Relaxed point defects in CaScYO4 (Pnma)

Each is one defect in a periodic cell, named by the atoms that it adds and removes. Nearby atoms may have rearranged, and its site needn't be the most stable one. Unless it was free, the lattice is the bulk crystal's, which may come from another functional.

Ca in place of one O atom (Ca13O47Sc12Y12, charge -2), loosely relaxed in r2SCAN:
84
Lattice="0 -9.7757 0 9.369 -3.2586 0 0 -3.2586 11.5078" pbc="T T T"
O 5.996 -8.983 0.013
O 5.975 -5.677 0.043
O 5.972 -2.434 0.082
Sc 4.113 -8.957 0.844
O 8.739 -12.23 1.006
O 8.718 -8.962 0.993
O 8.741 -5.689 0.982
Sc 4.131 -5.668 1.226
Y 0.93 -4.073 1.249
Y 0.932 -7.332 1.287
Sc 4.135 -2.448 1.272
Y 0.965 -0.816 1.274
Ca 7.094 -4.077 1.742
Ca 7.071 -10.595 1.808
Ca 7.087 -7.321 1.788
O 2.297 -8.943 2.144
O 2.228 -5.701 2.138
O 4.839 -7.313 2.157
O 2.235 -2.468 2.154
O 4.781 -10.574 2.307
O 4.789 -4.074 2.316
O 0.098 -10.612 3.379
Ca 4.152 -8.838 3.421
O 0.023 -7.297 3.38
O 0.076 -4.087 3.383
O 6.945 -12.26 3.516
O 6.849 -8.949 3.529
O 6.956 -5.694 3.486
Ca 2.477 -4.083 3.982
Ca 2.264 -10.843 4.186
Ca 2.165 -7.077 4.25
Sc 8.777 -12.238 4.475
Sc 8.674 -8.937 4.473
Sc 8.743 -5.705 4.461
Y 5.656 -4.108 4.537
O 4.045 -12.36 4.732
O 4.014 -5.621 4.722
Y 5.818 -10.702 4.809
Y 5.845 -7.219 4.879
O 1.198 -8.943 5.641
O 1.226 -2.49 5.648
O 1.168 -5.674 5.669
O 8.087 -13.852 5.852
O 8.015 -10.606 5.853
O 8.02 -7.303 5.861
O 5.359 -4.082 6.774
O 5.416 -10.693 6.936
Y 3.723 -8.965 6.914
Y 3.741 -12.182 6.951
Sc 0.615 -10.58 7.038
O 5.421 -7.256 6.965
Y 3.732 -5.754 6.973
Sc 0.567 -4.079 7.043
Sc 0.579 -7.343 7.075
Ca 6.992 -12.271 7.5
Ca 6.925 -8.969 7.531
Ca 6.992 -5.662 7.523
O 2.433 -4.082 7.891
O 2.428 -10.589 8.006
O 2.405 -7.321 8.018
O 9.281 -12.236 8.144
O 9.251 -8.955 8.136
O 9.312 -5.697 8.159
O 4.613 -8.938 9.113
O 4.565 -5.704 9.148
O 4.553 -12.248 9.156
O 7.174 -13.86 9.344
O 7.182 -10.599 9.359
O 7.179 -7.312 9.388
Ca 2.204 -12.218 9.663
Ca 2.284 -8.956 9.75
Ca 2.281 -5.708 9.761
Sc 5.276 -13.884 10.136
Sc 5.269 -10.562 10.093
Sc 5.269 -7.331 10.198
Y 8.423 -15.478 10.303
Y 8.416 -12.223 10.291
Y 8.42 -8.956 10.276
O 0.634 -7.338 10.548
O 0.636 -10.59 10.573
O 0.652 -4.07 10.553
O 3.396 -13.87 11.332
O 3.407 -10.582 11.28
O 3.421 -7.325 11.374

Ca in place of one O atom (Ca13O47Sc12Y12, charge +3, atomic moments summing to 0.4 μB), loosely relaxed in r2SCAN:
84
Lattice="0 -9.7757 0 9.369 -3.2586 0 0 -3.2586 11.5078" pbc="T T T"
O 6.035 -8.928 0.032
O 6.023 -2.443 0.014
O 5.915 -5.687 0.112
O 8.704 -8.982 1.011
O 8.625 -5.669 1.044
O 8.661 -12.19 1.06
Sc 4.157 -8.911 1.128
Sc 4.12 -2.454 1.079
Y 0.924 -7.324 1.175
Sc 4.077 -5.699 1.232
Y 0.899 -4.056 1.262
Y 0.779 -0.804 1.345
Ca 7.066 -10.564 1.745
Ca 6.949 -4.089 1.666
Ca 7.081 -7.313 1.767
O 2.25 -8.951 1.967
O 2.233 -2.43 1.972
O 2.181 -5.701 2.089
O 4.798 -10.576 2.275
O 4.746 -7.329 2.341
O 4.718 -4.036 2.283
Ca 2.92 -10.621 3.4
O 0.101 -7.342 3.375
O 0.023 -4.052 3.364
O 6.848 -12.229 3.636
O 0.349 -10.522 3.647
O 6.864 -8.947 3.619
O 6.886 -5.627 3.699
Ca 2.423 -7.274 3.901
Ca 2.314 -4.085 4.021
Sc 8.672 -12.134 4.44
Y 5.447 -4.046 4.402
Sc 8.788 -8.956 4.465
Y 5.589 -7.305 4.477
Sc 8.786 -5.774 4.543
Y 5.69 -10.559 4.594
O 3.973 -5.698 4.738
O 3.977 -12.122 4.782
O 3.837 -9.022 4.83
Ca 1.512 -10.415 5.604
O 1.245 -5.723 5.64
O 1.286 -2.771 5.588
O 8.058 -10.574 5.825
O 8.084 -7.325 5.856
O 8.578 -13.719 6.152
O 5.384 -4.042 6.644
O 5.334 -7.326 6.685
O 5.357 -10.559 6.766
Y 3.791 -12.238 7.043
Y 3.716 -5.684 6.97
Sc 0.606 -4.081 7.036
Y 3.867 -8.909 7.113
Sc 0.574 -7.202 7.086
Ca 6.999 -12.139 7.458
Ca 7.03 -8.919 7.48
Ca 6.914 -5.741 7.482
O 2.279 -10.538 7.748
O 2.471 -7.314 7.906
O 2.497 -4.065 7.951
Sc 0.206 -10.585 8.068
O 9.295 -8.93 8.166
O 9.234 -11.927 8.286
O 9.174 -5.96 8.282
O 4.686 -5.692 9.036
O 4.615 -12.178 9.104
O 7.288 -13.825 9.217
O 4.547 -8.957 9.165
O 7.118 -10.512 9.349
O 7.117 -7.375 9.349
Ca 2.261 -8.846 9.827
Ca 2.275 -5.666 9.785
Ca 2.311 -12.296 9.864
Sc 5.305 -13.837 10.103
Sc 5.271 -10.544 10.207
Sc 5.258 -7.329 10.172
O 0.571 -10.586 10.321
Y 8.44 -8.942 10.276
Y 8.293 -15.539 10.367
Y 8.285 -12.123 10.364
O 0.616 -7.3 10.6
O 0.64 -4.052 10.645
O 3.55 -13.843 11.25
O 3.385 -10.577 11.349
O 3.425 -7.297 11.31

Ca in place of one O atom (Ca13O47Sc12Y12, charge -1, atomic moments summing to 0.5 μB), loosely relaxed in r2SCAN:
84
Lattice="0 -9.7757 0 9.369 -3.2586 0 0 -3.2586 11.5078" pbc="T T T"
O 5.968 -5.693 0.055
O 5.986 -2.454 0.061
Sc 4.092 -8.947 0.814
O 8.76 -12.229 1.003
O 8.715 -8.961 0.991
O 8.737 -5.692 0.99
Sc 4.13 -5.675 1.246
Y 0.937 -7.329 1.284
Y 0.925 -4.075 1.262
Sc 4.134 -2.471 1.258
Y 0.97 -0.817 1.274
Ca 7.095 -4.075 1.738
Ca 7.09 -10.601 1.791
Ca 7.073 -7.32 1.768
O 2.229 -5.703 2.148
O 4.829 -10.607 2.201
O 2.325 -8.952 2.163
O 4.819 -7.323 2.198
O 2.236 -2.457 2.157
O 4.783 -4.078 2.338
O 0.1 -10.602 3.388
Ca 4.271 -8.974 3.378
O 0.039 -7.305 3.388
O 0.085 -4.082 3.392
O 6.966 -12.239 3.45
O 6.944 -5.683 3.536
O 6.828 -8.931 3.554
Ca 2.483 -4.087 3.983
Ca 2.239 -10.812 4.204
Ca 2.206 -7.128 4.214
Sc 8.755 -12.241 4.481
Sc 8.705 -8.941 4.458
Sc 8.767 -5.7 4.462
Y 5.685 -4.015 4.561
O 4.032 -12.29 4.751
Y 5.831 -7.193 4.833
O 4.054 -5.633 4.764
Y 5.864 -10.743 4.855
O 1.202 -8.948 5.653
O 1.195 -5.682 5.653
O 1.24 -2.478 5.658
O 8.015 -7.297 5.842
O 8.101 -13.897 5.861
O 8.038 -10.558 5.858
O 5.333 -4.135 6.803
O 5.396 -7.248 6.921
Y 3.756 -12.194 6.983
O 5.37 -10.626 6.974
Y 3.722 -8.957 6.958
Y 3.725 -5.742 6.991
Sc 0.566 -4.077 7.036
Sc 0.575 -10.582 7.061
Sc 0.551 -7.335 7.077
Ca 6.972 -12.265 7.466
Ca 6.925 -8.946 7.541
Ca 6.984 -5.668 7.548
O 2.435 -4.078 7.887
O 2.428 -10.591 7.962
O 2.4 -7.327 7.978
O 9.265 -12.23 8.142
O 9.252 -8.948 8.13
O 9.31 -5.707 8.163
O 4.593 -8.925 9.12
O 4.541 -12.25 9.155
O 4.55 -5.716 9.153
O 7.167 -13.869 9.341
O 7.178 -10.583 9.349
O 7.169 -7.32 9.379
Ca 2.181 -12.221 9.658
Ca 2.271 -8.954 9.755
Ca 2.267 -5.708 9.768
Sc 5.275 -13.894 10.133
Sc 5.272 -10.557 10.079
Sc 5.265 -7.332 10.212
Y 8.414 -15.482 10.312
Y 8.401 -12.22 10.281
Y 8.422 -8.956 10.282
O 0.634 -7.337 10.549
O 0.631 -10.587 10.568
O 0.645 -4.075 10.555
O 3.38 -13.862 11.317
O 3.396 -10.58 11.282
O 3.412 -7.333 11.383
O 5.98 -12.22 11.5

Y in place of one O atom (Ca12O47Sc12Y13, charge +1), loosely relaxed in r2SCAN:
84
Lattice="0 -9.7757 0 9.369 -3.2586 0 0 -3.2586 11.5078" pbc="T T T"
O 5.957 -8.956 0.025
O 5.957 -5.683 0.049
O 5.991 -2.467 0.06
Sc 4.009 -8.945 0.756
O 8.761 -12.228 1.015
O 8.732 -8.968 0.993
O 8.74 -5.687 0.985
Sc 4.095 -5.647 1.222
Sc 4.099 -2.497 1.238
Y 0.953 -7.327 1.27
Y 0.928 -4.075 1.258
Y 0.97 -0.816 1.268
Ca 7.092 -7.298 1.734
Ca 7.092 -4.078 1.729
Ca 7.123 -10.63 1.78
O 4.852 -10.705 2.235
O 2.365 -8.954 2.196
O 4.835 -7.227 2.215
O 2.221 -5.699 2.167
O 2.23 -2.457 2.173
O 4.748 -4.078 2.362
Y 4.523 -8.965 3.26
O 0.092 -10.598 3.381
O 0.03 -7.324 3.379
O 0.078 -4.071 3.388
O 6.865 -8.947 3.493
O 6.944 -5.665 3.543
O 6.943 -12.265 3.55
Ca 2.447 -4.084 3.999
Ca 2.232 -10.761 4.184
Ca 2.193 -7.188 4.187
Sc 8.751 -8.937 4.423
Sc 8.786 -12.255 4.465
Sc 8.778 -5.69 4.456
Y 5.62 -4.07 4.501
O 4.053 -12.207 4.817
O 4.036 -5.729 4.818
Y 5.91 -10.742 4.885
Y 5.897 -7.173 4.863
O 1.17 -5.688 5.635
O 1.193 -8.941 5.661
O 1.226 -2.475 5.652
O 8.005 -7.306 5.845
O 8.092 -13.857 5.864
O 8 -10.6 5.861
O 5.353 -4.08 6.759
O 5.341 -10.632 6.944
O 5.346 -7.291 6.913
Y 3.75 -12.233 7.034
Y 3.727 -8.956 7.008
Y 3.748 -5.697 7.04
Sc 0.556 -4.079 7.033
Sc 0.537 -10.579 7.059
Sc 0.533 -7.335 7.076
Ca 6.979 -12.263 7.545
Ca 6.931 -8.947 7.572
Ca 6.984 -5.666 7.554
O 2.439 -10.587 7.881
O 2.427 -7.323 7.89
O 2.427 -4.085 7.893
O 9.268 -12.223 8.149
O 9.251 -8.953 8.119
O 9.31 -5.707 8.16
O 4.582 -8.935 9.122
O 4.574 -5.7 9.146
O 4.535 -12.246 9.178
O 7.163 -13.857 9.344
O 7.169 -10.59 9.35
O 7.166 -7.322 9.359
Ca 2.132 -12.216 9.637
Ca 2.258 -8.951 9.762
Ca 2.266 -5.7 9.781
Sc 5.278 -10.551 10.115
Sc 5.287 -13.889 10.167
Sc 5.279 -7.33 10.213
Y 8.4 -15.485 10.322
Y 8.416 -12.219 10.3
Y 8.432 -8.953 10.278
O 0.643 -7.332 10.539
O 0.625 -10.593 10.554
O 0.637 -4.07 10.55
O 3.359 -13.891 11.323
O 3.354 -10.548 11.288
O 3.402 -7.325 11.377

Y in place of one O atom (Ca12O47Sc12Y13, charge +3, atomic moments summing to 1.4 μB), loosely relaxed in r2SCAN:
84
Lattice="0 -9.7757 0 9.369 -3.2586 0 0 -3.2586 11.5078" pbc="T T T"
O 6.035 -9.005 0.015
O 6.051 -5.704 0.061
O 5.893 -2.453 0.105
O 8.612 -12.226 1.035
O 8.709 -5.741 1.008
Sc 4.108 -8.995 1.091
O 8.67 -8.98 1.071
Sc 4.164 -5.693 1.12
Y 0.938 -4.093 1.165
Sc 4.063 -2.472 1.231
Y 0.783 -7.367 1.345
Y 0.886 -0.826 1.257
Ca 6.93 -10.631 1.655
Ca 7.043 -4.098 1.72
Ca 7.102 -7.342 1.769
O 2.239 -8.974 1.984
O 2.238 -5.717 1.955
O 2.174 -2.467 2.097
O 4.681 -10.573 2.302
O 4.822 -7.375 2.291
O 4.741 -4.106 2.312
O 0.061 -4.083 3.323
O 0.038 -10.571 3.39
Ca 2.922 -7.299 3.413
O 6.784 -12.169 3.618
O 6.877 -5.71 3.613
O 6.884 -9.043 3.68
O 0.353 -7.42 3.657
Ca 2.324 -10.667 3.955
Ca 2.373 -4.085 3.959
Y 5.409 -10.573 4.399
Sc 8.804 -8.886 4.432
Sc 8.587 -12.311 4.466
Sc 8.783 -5.703 4.461
Y 5.539 -4.098 4.461
Y 5.746 -7.331 4.589
O 3.954 -12.244 4.74
O 4.035 -5.781 4.768
O 3.717 -8.908 4.891
O 1.309 -5.426 5.553
O 1.233 -2.431 5.62
Y 1.436 -7.546 5.716
O 8.087 -13.871 5.849
O 8.058 -7.372 5.792
O 8.54 -10.745 6.124
O 5.434 -10.59 6.634
O 5.319 -4.1 6.686
O 5.385 -7.341 6.758
Y 3.74 -12.231 6.978
Y 3.787 -5.691 7.022
Sc 0.623 -4.062 7.014
Sc 0.556 -10.729 7.084
Y 3.938 -9.009 7.162
Ca 6.968 -12.297 7.449
Ca 7.064 -8.932 7.434
Ca 6.977 -5.712 7.504
O 2.352 -7.402 7.828
O 2.487 -10.584 7.884
O 2.492 -4.07 7.918
Sc 0.207 -7.382 8.139
O 9.281 -5.759 8.142
O 9.221 -12.562 8.305
O 9.227 -8.706 8.26
O 4.669 -12.219 9.054
O 4.567 -5.739 9.102
O 7.307 -10.619 9.224
O 4.654 -8.976 9.186
O 7.123 -13.931 9.35
O 7.122 -7.299 9.358
Ca 2.295 -12.231 9.787
Ca 2.287 -5.64 9.814
Ca 2.301 -9.075 9.858
Sc 5.249 -13.887 10.145
Sc 5.339 -10.635 10.15
Sc 5.275 -7.298 10.211
Y 8.458 -15.502 10.259
Y 8.297 -12.328 10.38
Y 8.296 -8.905 10.363
O 0.585 -7.368 10.366
O 0.656 -10.627 10.647
O 0.629 -4.085 10.592
O 3.431 -13.853 11.299
O 3.557 -10.621 11.268
O 3.386 -7.344 11.349

Y in place of one O atom (Ca12O47Sc12Y13, charge +5), loosely relaxed in r2SCAN:
84
Lattice="0 -9.7757 0 9.369 -3.2586 0 0 -3.2586 11.5078" pbc="T T T"
O 6.059 -8.919 0.047
O 6.034 -2.432 0.005
O 5.944 -5.699 0.134
O 8.717 -9.002 1.032
O 8.664 -12.196 1.083
Sc 4.169 -8.911 1.122
O 8.641 -5.673 1.073
Sc 4.125 -2.464 1.061
Y 0.934 -7.333 1.186
Sc 4.099 -5.709 1.237
Y 0.924 -4.065 1.24
Y 0.79 -0.806 1.313
Ca 6.95 -4.096 1.65
Ca 7.052 -10.566 1.699
Ca 7.078 -7.341 1.73
O 2.267 -8.965 1.933
O 2.234 -2.444 1.946
O 2.208 -5.707 2.072
O 4.822 -10.559 2.298
O 4.715 -4.03 2.279
O 4.74 -7.357 2.417
Ca 2.927 -10.653 3.326
O 0.047 -4.127 3.333
O 0.213 -7.397 3.446
O 6.842 -12.212 3.635
O 6.874 -8.964 3.649
O 0.399 -10.533 3.679
O 6.92 -5.567 3.671
Ca 2.552 -7.285 3.812
Ca 2.346 -4.135 3.978
Sc 8.644 -12.144 4.396
Sc 8.809 -5.869 4.41
Y 5.421 -4.024 4.384
Sc 8.829 -9.011 4.476
Y 5.754 -7.221 4.499
Y 5.688 -10.575 4.554
O 4.019 -5.705 4.733
O 3.948 -12.115 4.798
O 3.243 -9.139 5.029
O 1.262 -2.802 5.51
Y 1.536 -10.528 5.629
O 1.272 -5.744 5.679
O 8.139 -10.586 5.828
O 8.061 -7.304 5.785
O 8.845 -13.412 6.183
O 5.326 -7.364 6.647
O 5.455 -4.037 6.626
O 5.397 -10.528 6.72
Y 3.682 -5.706 6.937
Sc 0.61 -4.052 7.041
Y 3.9 -12.263 7.081
Y 3.893 -8.921 7.179
Sc 0.556 -7.145 7.162
Ca 7.063 -12.094 7.467
Ca 7.038 -8.9 7.482
Ca 6.857 -5.753 7.543
O 2.259 -10.562 7.729
O 2.468 -7.332 7.891
O 2.507 -4.041 7.92
Sc 0.21 -10.535 8.214
O 9.297 -8.885 8.179
O 9.13 -5.916 8.207
O 9.269 -11.871 8.363
O 4.709 -5.69 9.004
O 4.648 -12.168 9.121
O 7.327 -13.805 9.218
O 4.54 -8.956 9.216
O 7.125 -10.492 9.344
O 7.12 -7.367 9.353
Ca 2.286 -5.641 9.79
Ca 2.35 -12.287 9.887
Ca 2.27 -8.813 9.876
Sc 5.328 -13.841 10.102
Sc 5.293 -10.536 10.231
Sc 5.265 -7.317 10.179
O 0.592 -10.589 10.342
Y 8.429 -8.932 10.302
Y 8.3 -15.544 10.378
Y 8.276 -12.097 10.398
O 0.618 -7.268 10.604
O 0.641 -4.032 10.626
O 3.576 -13.843 11.246
O 3.439 -7.288 11.312
O 3.416 -10.576 11.369

Y in place of one O atom (Ca12O47Sc12Y13, charge -1), loosely relaxed in r2SCAN:
84
Lattice="0 -9.7757 0 9.369 -3.2586 0 0 -3.2586 11.5078" pbc="T T T"
O 5.968 -8.944 0.013
O 5.956 -5.692 0.045
O 5.997 -2.472 0.036
Sc 4.024 -8.929 0.791
O 8.769 -12.224 0.982
O 8.733 -8.97 0.984
O 8.75 -5.687 0.963
Sc 4.108 -5.649 1.244
Sc 4.111 -2.504 1.241
Y 0.959 -7.332 1.262
Y 0.916 -4.073 1.28
Y 0.962 -0.812 1.272
Ca 7.082 -7.306 1.729
Ca 7.084 -4.07 1.72
Ca 7.143 -10.631 1.796
O 4.883 -10.718 2.202
O 2.357 -8.961 2.201
O 4.823 -7.243 2.224
O 2.222 -5.7 2.16
O 2.233 -2.451 2.162
O 4.743 -4.072 2.371
Y 4.537 -9.012 3.311
O 0.091 -10.602 3.388
O 0.043 -7.325 3.364
O 6.977 -5.667 3.375
O 0.092 -4.073 3.398
O 6.985 -12.267 3.469
O 6.858 -8.971 3.506
Ca 2.499 -4.071 3.996
Ca 2.202 -10.77 4.191
Ca 2.19 -7.179 4.182
Sc 8.719 -8.93 4.443
Sc 8.769 -12.25 4.472
Sc 8.685 -5.7 4.494
Y 5.743 -4.097 4.602
O 4.037 -12.223 4.827
Y 5.851 -7.06 4.809
O 3.997 -5.692 4.826
Y 5.891 -10.841 4.885
O 1.217 -8.934 5.671
O 1.19 -5.704 5.654
O 1.225 -2.461 5.681
O 8.112 -13.813 5.878
O 8.039 -10.579 5.872
O 8.066 -7.385 5.863
O 5.311 -7.345 6.901
O 5.323 -4.038 6.88
Y 3.743 -12.231 7.035
O 5.325 -10.61 6.956
Y 3.715 -8.955 7.003
Y 3.773 -5.691 7.044
Sc 0.562 -4.087 7.017
Sc 0.547 -10.579 7.061
Sc 0.544 -7.326 7.065
Ca 6.992 -5.677 7.442
Ca 6.993 -12.251 7.497
Ca 6.936 -8.941 7.529
O 2.431 -10.581 7.911
O 2.428 -7.316 7.91
O 2.428 -4.088 7.913
O 9.264 -8.957 8.137
O 9.283 -12.216 8.164
O 9.305 -5.707 8.163
O 4.561 -8.936 9.138
O 4.495 -12.227 9.21
O 4.546 -5.709 9.172
O 7.154 -13.844 9.342
O 7.162 -10.581 9.344
O 7.156 -7.342 9.347
Ca 2.132 -12.217 9.653
Ca 2.252 -8.949 9.765
Ca 2.258 -5.7 9.779
Sc 5.269 -10.549 10.114
Sc 5.274 -13.878 10.152
Sc 5.272 -7.332 10.205
Y 8.379 -15.483 10.283
Y 8.404 -12.219 10.286
Y 8.43 -8.954 10.269
O 0.616 -10.59 10.545
O 0.641 -7.336 10.548
O 0.633 -4.07 10.545
O 3.356 -13.878 11.33
O 3.34 -10.539 11.302
O 3.405 -7.329 11.378

Y in place of one O atom (Ca12O47Sc12Y13, charge -3), loosely relaxed in r2SCAN:
84
Lattice="0 -9.7757 0 9.369 -3.2586 0 0 -3.2586 11.5078" pbc="T T T"
O 3.248 -7.329 0.016
O 3.304 -4.026 0.03
O 6.014 -9.061 0.228
O 5.949 -2.414 0.246
O 5.853 -5.699 0.326
O 8.708 -5.705 0.912
O 8.727 -12.249 0.992
O 8.742 -8.917 1.096
Y 1.018 -7.348 1.176
Y 1.011 -4.05 1.187
Y 0.957 -0.814 1.233
Sc 4.063 -8.987 1.313
Sc 4.04 -5.683 1.383
Sc 4.084 -2.426 1.365
Ca 7.103 -10.627 1.739
Ca 7.087 -7.274 1.695
Ca 7.069 -4.088 1.727
O 2.216 -8.976 2.215
O 2.223 -2.428 2.224
O 2.161 -5.697 2.294
O 4.777 -10.581 2.426
O 4.754 -7.346 2.388
O 4.71 -4.071 2.472
O 0.109 -10.584 3.349
O 0.106 -7.442 3.28
O 0.126 -3.941 3.279
O 6.893 -12.243 3.553
O 6.9 -5.697 3.556
O 6.963 -8.946 3.842
Ca 2.383 -7.351 4.005
Ca 2.47 -4.052 4.038
Ca 2.383 -10.619 4.062
Sc 9.013 -8.944 4.059
Sc 8.76 -12.258 4.442
Y 5.529 -7.277 4.444
Sc 8.794 -5.655 4.443
Y 5.523 -10.642 4.492
Y 5.679 -4.064 4.581
O 4.008 -8.901 4.662
O 4.043 -12.327 4.796
O 3.996 -5.684 4.852
O 1.141 -5.7 5.503
O 1.309 -8.958 5.654
O 1.303 -2.424 5.653
O 8.104 -13.849 5.832
O 8.139 -10.871 5.817
O 8.21 -7.033 5.828
Ca 7.347 -8.923 6.299
O 5.448 -7.421 6.711
O 5.411 -10.467 6.774
Y 3.46 -8.981 6.762
O 5.396 -4.1 6.79
Y 3.734 -12.148 7.024
Sc 0.581 -10.605 7.049
Sc 0.532 -7.372 7
Sc 0.611 -4.029 6.972
Y 3.843 -5.75 7.109
Ca 6.97 -12.215 7.516
Ca 7.029 -5.712 7.5
O 9.066 -8.951 7.929
O 2.349 -7.258 7.91
O 2.467 -4.12 7.872
O 2.373 -10.6 8.031
O 9.248 -12.221 8.156
O 9.288 -5.722 8.154
Y 5.961 -9.001 8.436
O 4.54 -12.233 9.21
O 4.575 -5.699 9.234
O 7.122 -13.858 9.309
O 7.069 -10.616 9.523
O 7.068 -7.326 9.469
Ca 2.161 -8.965 9.692
Ca 2.238 -12.216 9.766
Ca 2.342 -5.693 9.836
Y 8.517 -8.962 10.17
Y 8.392 -15.479 10.307
Sc 5.29 -13.833 10.296
Y 8.341 -12.236 10.359
Sc 5.153 -10.653 10.525
O 0.609 -10.584 10.515
O 0.668 -7.331 10.495
Sc 5.188 -7.285 10.513
O 0.709 -4.098 10.487
O 3.396 -13.851 11.481

Y in place of one O atom (Ca12O47Sc12Y13, charge +2, atomic moments summing to 0.9 μB), loosely relaxed in r2SCAN:
84
Lattice="0 -9.7757 0 9.369 -3.2586 0 0 -3.2586 11.5078" pbc="T T T"
O 6.041 -9 0.026
O 6.04 -5.712 0.043
O 5.885 -2.463 0.106
O 8.635 -12.229 1.015
O 8.715 -5.74 0.998
Sc 4.117 -8.989 1.136
O 8.683 -8.983 1.071
Sc 4.144 -5.71 1.16
Y 0.949 -4.095 1.168
Sc 4.078 -2.474 1.246
Y 0.92 -0.832 1.249
Y 0.802 -7.37 1.354
Ca 6.951 -10.641 1.655
Ca 7.053 -4.095 1.719
Ca 7.091 -7.34 1.76
O 2.243 -8.971 2.018
O 2.236 -5.731 2.001
O 2.187 -2.472 2.09
O 4.716 -10.587 2.303
O 4.785 -7.361 2.304
O 4.739 -4.112 2.321
O 0.051 -10.613 3.339
O 0.069 -4.058 3.292
Ca 2.864 -7.34 3.546
O 6.826 -12.217 3.561
O 6.914 -9.031 3.605
O 6.892 -5.714 3.565
O 0.302 -7.385 3.66
Ca 2.407 -4.063 3.947
Ca 2.358 -10.619 4.007
Sc 8.659 -12.361 4.409
Y 5.504 -10.601 4.418
Sc 8.794 -8.849 4.378
Sc 8.785 -5.704 4.448
Y 5.582 -4.114 4.47
Y 5.747 -7.351 4.588
O 3.994 -12.245 4.747
O 4.048 -8.924 4.789
O 4.066 -5.772 4.774
O 1.331 -5.369 5.509
O 1.24 -2.451 5.61
O 8.063 -13.887 5.805
O 8.033 -7.363 5.763
Y 1.201 -7.462 5.881
O 8.376 -10.686 6.135
O 5.398 -10.623 6.666
O 5.327 -4.108 6.703
O 5.363 -7.338 6.773
Y 3.755 -12.242 6.985
Sc 0.618 -10.696 7.039
Y 3.789 -5.699 7.017
Sc 0.626 -4.041 7
Y 3.859 -9.026 7.057
Ca 6.98 -12.306 7.428
Ca 7.018 -8.943 7.424
Ca 6.99 -5.717 7.49
O 2.318 -7.376 7.84
O 2.487 -4.078 7.925
O 2.499 -10.632 7.95
O 9.274 -5.749 8.119
O 9.191 -8.678 8.245
O 9.211 -12.56 8.276
Sc 0.106 -7.358 8.277
O 4.668 -12.239 9.076
O 4.633 -8.982 9.133
O 4.548 -5.734 9.117
O 7.313 -10.618 9.24
O 7.123 -13.934 9.365
O 7.108 -7.284 9.372
Ca 2.311 -12.231 9.789
Ca 2.313 -9.075 9.832
Ca 2.284 -5.638 9.809
Sc 5.313 -10.626 10.135
Y 8.486 -15.498 10.23
Sc 5.248 -13.897 10.167
Sc 5.246 -7.316 10.198
Y 8.28 -12.345 10.402
Y 8.262 -8.88 10.385
O 0.575 -7.362 10.393
O 0.66 -10.611 10.65
O 0.631 -4.093 10.581
O 3.42 -13.85 11.321
O 3.551 -10.623 11.274
O 3.373 -7.361 11.352

Y in place of one O atom (Ca12O47Sc12Y13, charge +4, atomic moments summing to 0.5 μB), loosely relaxed in r2SCAN:
84
Lattice="0 -9.7757 0 9.369 -3.2586 0 0 -3.2586 11.5078" pbc="T T T"
O 6.057 -5.693 0.053
O 5.891 -2.452 0.097
O 8.604 -12.224 1.047
O 8.714 -5.741 1.007
Sc 4.112 -9.003 1.064
O 8.673 -8.978 1.084
Sc 4.176 -5.677 1.099
Y 0.946 -4.088 1.156
Sc 4.061 -2.47 1.228
Y 0.885 -0.82 1.26
Y 0.778 -7.373 1.358
Ca 6.927 -10.631 1.657
Ca 7.047 -4.096 1.727
Ca 7.117 -7.334 1.772
O 2.242 -5.718 1.947
O 2.247 -8.969 1.982
O 2.173 -2.464 2.094
O 4.679 -10.568 2.294
O 4.859 -7.377 2.265
O 4.743 -4.103 2.31
Ca 3.009 -7.291 3.346
O 0.061 -4.07 3.319
O 0.028 -10.567 3.396
O 6.88 -5.7 3.628
O 6.78 -12.151 3.66
O 6.885 -9.051 3.711
O 0.366 -7.426 3.688
Ca 2.375 -4.085 3.948
Ca 2.303 -10.681 3.959
Y 5.38 -10.57 4.382
Sc 8.815 -8.857 4.425
Sc 8.583 -12.339 4.497
Sc 8.787 -5.697 4.471
Y 5.525 -4.095 4.457
Y 5.784 -7.319 4.612
O 3.944 -12.243 4.738
O 4.022 -5.802 4.769
O 3.589 -8.872 4.919
O 1.297 -5.421 5.538
Y 1.511 -7.538 5.594
O 1.232 -2.428 5.632
O 8.049 -7.369 5.791
O 8.091 -13.871 5.868
O 8.707 -10.792 6.201
O 5.45 -10.572 6.614
O 5.31 -4.105 6.681
O 5.374 -7.348 6.767
Y 3.725 -12.238 6.97
Y 3.796 -5.683 7.022
Sc 0.626 -4.062 7.019
Sc 0.557 -10.72 7.099
Y 3.94 -9.034 7.175
Ca 6.946 -12.314 7.474
Ca 7.058 -8.91 7.453
Ca 6.987 -5.711 7.503
O 2.253 -7.434 7.68
O 2.487 -10.592 7.898
O 2.489 -4.076 7.919
O 9.287 -5.759 8.147
Sc 0.195 -7.392 8.18
O 9.22 -12.564 8.339
O 9.228 -8.722 8.262
O 4.687 -12.215 9.032
O 4.533 -5.753 9.103
O 7.324 -10.617 9.217
O 4.632 -8.969 9.196
O 7.116 -13.938 9.342
O 7.117 -7.297 9.348
Ca 2.284 -12.232 9.785
Ca 2.281 -5.611 9.84
Ca 2.298 -9.109 9.886
Sc 5.246 -13.891 10.135
Sc 5.342 -10.638 10.145
Sc 5.275 -7.293 10.213
Y 8.452 -15.499 10.266
O 0.581 -7.369 10.332
Y 8.28 -12.343 10.399
Y 8.285 -8.89 10.374
O 0.621 -4.081 10.596
O 0.652 -10.631 10.665
O 3.428 -13.849 11.29
O 3.566 -10.624 11.26
O 3.374 -7.343 11.35
O 6.037 -12.272 11.505
